Relaxed surfaces of SrBr2 (P42/mnm)

Miller indices refer to the conventional cell with roughly a = 7.1 Å, c = 4.6 Å. A slab's termination, or an adsorbate's site, needn't be the most stable one. Unless it was free, the lattice is the bulk crystal's, which may come from another functional.

A (110) slab (12 Br and 6 Sr atoms), relaxed in r2SCAN:
18
Lattice="4.6676 0 0 0 10.0527 0 0 0 29.4018" pbc="T T F"
Br 0 0 7.719
Br 2.334 3.117 9.492
Br 2.334 6.936 9.492
Sr 2.334 0 9.551
Sr 0 5.026 9.755
Br 0 0 11.653
Br 0 5.026 12.729
Sr 0 0 14.701
Br 2.334 1.997 14.701
Sr 2.334 5.026 14.701
Br 2.334 8.056 14.701
Br 0 5.026 16.673
Br 0 0 17.748
Sr 0 5.026 19.647
Sr 2.334 0 19.851
Br 2.334 3.117 19.91
Br 2.334 6.936 19.91
Br 0 0 21.683

A (100) slab (8 Br and 4 Sr atoms), relaxed in r2SCAN:
12
Lattice="4.6676 0 0 0 7.1084 0 0 0 28.855" pbc="T T F"
Br 0 4.941 7.989
Sr 2.334 3.658 9.305
Br 0 1.774 10.165
Br 2.334 5.469 11.724
Sr 0 0.097 12.698
Br 2.334 1.816 13.689
Br 0 5.37 15.166
Sr 2.334 3.651 16.157
Br 0 1.915 17.131
Br 2.334 5.328 18.69
Sr 0 0.104 19.55
Br 2.334 1.386 20.866

A (210) slab (20 Br and 10 Sr atoms), relaxed in r2SCAN with the first 14 atoms held:
30
Lattice="4.6676 0 0 0 15.8948 0 0 0 32.2029" pbc="T T F"
Br 2.334 14.589 12.128
Sr 2.334 1.589 13.093
Br 2.334 4.485 14.058
Br 0 11.751 14.399
Sr 0 6.358 14.682
Br 0 0.965 14.966
Br 2.334 8.231 15.307
Sr 2.334 11.126 16.272
Br 2.334 14.022 17.237
Br 0 5.393 17.578
Sr 0 0 17.861
Br 0 10.502 18.145
Br 2.334 1.873 18.486
Sr 2.334 4.768 19.451
Br 2.334 3.063 7.207
Br 0 7.312 8.211
Sr 0 4.085 8.735
Sr 2.334 7.97 10.075
Br 2.334 11.169 10.285
Br 2.334 5.054 10.533
Br 0 1.91 11.127
Sr 0 12.697 11.564
Br 0 8.187 12.109
Br 2.334 7.741 20.529
Br 0 14.654 20.661
Sr 0 9.578 20.973
Br 0 4.267 21.259
Br 2.334 11.238 22.086
Sr 2.334 14.259 22.672
Br 0 14.252 24.491

A (310) slab (20 Br and 10 Sr atoms), relaxed in r2SCAN with the first 14 atoms held:
30
Lattice="4.6676 0 0 0 22.4786 0 0 0 29.2884" pbc="T T F"
Br 0 7.627 12.196
Br 2.334 4.014 12.597
Br 2.334 16.217 13.079
Br 0 12.604 13.48
Sr 2.334 6.744 13.962
Sr 0 17.983 13.962
Br 0 0.883 14.444
Br 2.334 19.749 14.845
Br 2.334 9.473 15.327
Br 0 5.861 15.728
Sr 2.334 0 16.21
Sr 0 11.239 16.21
Br 0 16.618 16.691
Br 2.334 13.005 17.093
Br 0 20.752 7.651
Sr 2.334 20.388 9.435
Br 0 14.033 9.9
Br 2.334 0.798 10.498
Br 0 19.532 11.295
Sr 2.334 13.558 11.677
Sr 0 2.266 11.835
Br 2.334 2.673 17.641
Br 0 21.573 17.915
Sr 0 4.578 18.438
Sr 2.334 15.74 18.613
Br 2.334 6.042 19.542
Br 2.334 18.485 20.005
Br 0 14.77 20.173
Sr 0 20.372 20.695
Br 2.334 21.923 21.717
